Relaxed structures: F-43m InAs(110) on I-42d AgInSe2(110)

2 cells of InAs(110) on 1 of AgInSe2(110), with [1-1-2] along [1-11]; the film is strained by +0.7% and −3.2% in the plane and +1.5% along its normal. The learned potential PET-MAD placed the film on the substrate, for up to three pairs of terminations. DFT then relaxed up to 6 Å on each side of the interface, with the rest of the substrate held and the rest of the film rigid, and the same atoms of each slab alone.

The interface (11 Ag, 22 As, 33 In and 22 Se atoms), relaxed in r2SCAN+rVV10:
88
Lattice="7.312 0 0 -2.1758 6.9808 0 0 0 60.48" pbc="T T F"
Se 2.698 6.185 7.052
Se 0.02 2.693 7.6
In 6.842 0.235 8.181
Ag 2.326 3.939 8.225
Ag 1.826 6.789 9.43
In -1.106 3.61 9.733
Se -0.856 6.192 9.724
Se 3.831 2.529 9.807
Ag 7.294 0.004 11.879
Se 0.095 2.654 11.855
In 2.56 3.462 11.876
Se 2.64 6.073 11.87
In 3.656 0 14.04
Se 3.74 2.599 14.017
Ag -1.088 3.49 14.04
Se -0.976 6.127 14.063
In 0 0 16.207
Se 0.085 2.599 16.23
Ag 2.568 3.49 16.207
Se 2.68 6.127 16.184
Ag 3.656 0 18.374
Se 3.768 2.636 18.396
In -1.088 3.49 18.374
Se -1.003 6.09 18.351
Ag 0 0 20.54
Se 0.112 2.636 20.517
In 2.568 3.49 20.54
Se 2.653 6.09 20.563
In 3.656 0 22.707
Se 3.74 2.599 22.684
Ag -1.088 3.49 22.707
Se -0.976 6.127 22.73
Se 2.68 6.11 24.834
In 7.297 0.009 24.854
Se 0.075 2.609 24.917
Ag 2.561 3.466 24.871
Ag 3.646 0.028 26.984
In 6.199 3.53 27.038
Se -1.002 6.12 26.989
Se 3.76 2.651 27.074
Se 0.176 2.613 29.159
Se 2.624 6.103 29.166
Ag 5.105 6.926 29.207
In 2.687 3.529 29.289
As -0.957 6.111 31.255
As 3.888 2.508 31.361
In -0.991 3.534 31.441
In 1.51 6.852 31.424
As 0.234 2.507 33.513
In 2.694 3.412 33.54
As 2.816 6.028 33.536
In -2.005 6.857 33.504
As 3.89 2.531 35.702
In -0.945 3.399 35.693
As -0.858 6.02 35.707
In 1.612 6.889 35.703
As 0.229 2.534 37.877
In 2.707 3.401 37.878
As 2.797 6.025 37.877
In -2.037 6.892 37.878
As 3.885 2.534 40.062
In -0.949 3.401 40.062
As -0.859 6.025 40.062
In 1.619 6.892 40.062
As 0.229 2.534 42.246
In 2.707 3.401 42.247
As 2.797 6.025 42.246
In -2.037 6.892 42.247
As 3.885 2.534 44.431
In -0.949 3.401 44.432
As -0.859 6.025 44.431
In 1.619 6.892 44.432
As 0.229 2.534 46.616
In 2.707 3.401 46.616
As 2.797 6.025 46.616
In -2.037 6.892 46.616
As 3.859 2.55 48.821
In -0.97 3.412 48.767
As -0.885 6.04 48.821
In 1.599 6.902 48.767
As 0.227 2.525 50.952
As 2.795 6.016 50.952
In 2.709 3.39 51.061
In -2.035 6.88 51.061
In 3.425 0.169 52.704
In 5.993 3.659 52.704
As 3.685 2.668 53.428
As -1.059 6.158 53.428

The strained slab of F-43m InAs(110) alone (22 As and 22 In atoms), relaxed in r2SCAN+rVV10:
44
Lattice="7.312 0 0 -2.1758 6.9808 0 0 0 35.84" pbc="T T F"
As 3.698 2.671 6.738
As -1.045 6.162 6.737
In 3.437 0.174 7.46
In 6.005 3.664 7.46
In 2.717 3.394 9.089
In -2.027 6.884 9.089
As 0.231 2.533 9.226
As 2.8 6.023 9.226
As 3.855 2.556 11.339
As -0.889 6.047 11.339
In -0.97 3.416 11.4
In 1.599 6.906 11.4
As 0.229 2.534 13.55
As 2.797 6.025 13.55
In 2.707 3.401 13.55
In -2.037 6.892 13.55
As 3.885 2.534 15.734
In -0.949 3.401 15.735
As -0.859 6.025 15.734
In 1.619 6.892 15.735
As 0.229 2.534 17.919
In 2.707 3.401 17.919
As 2.797 6.025 17.919
In -2.037 6.892 17.919
As 3.885 2.534 20.104
In -0.949 3.401 20.104
As -0.859 6.025 20.104
In 1.619 6.892 20.104
As 0.229 2.534 22.288
In 2.707 3.401 22.289
As 2.797 6.025 22.288
In -2.037 6.892 22.289
In -0.97 3.412 24.439
In 1.599 6.902 24.439
As 3.859 2.55 24.494
As -0.885 6.04 24.494
As 0.227 2.525 26.624
As 2.795 6.016 26.624
In 2.709 3.39 26.734
In -2.035 6.88 26.734
In 3.425 0.169 28.376
In 5.993 3.659 28.376
As 3.685 2.668 29.101
As -1.059 6.158 29.101
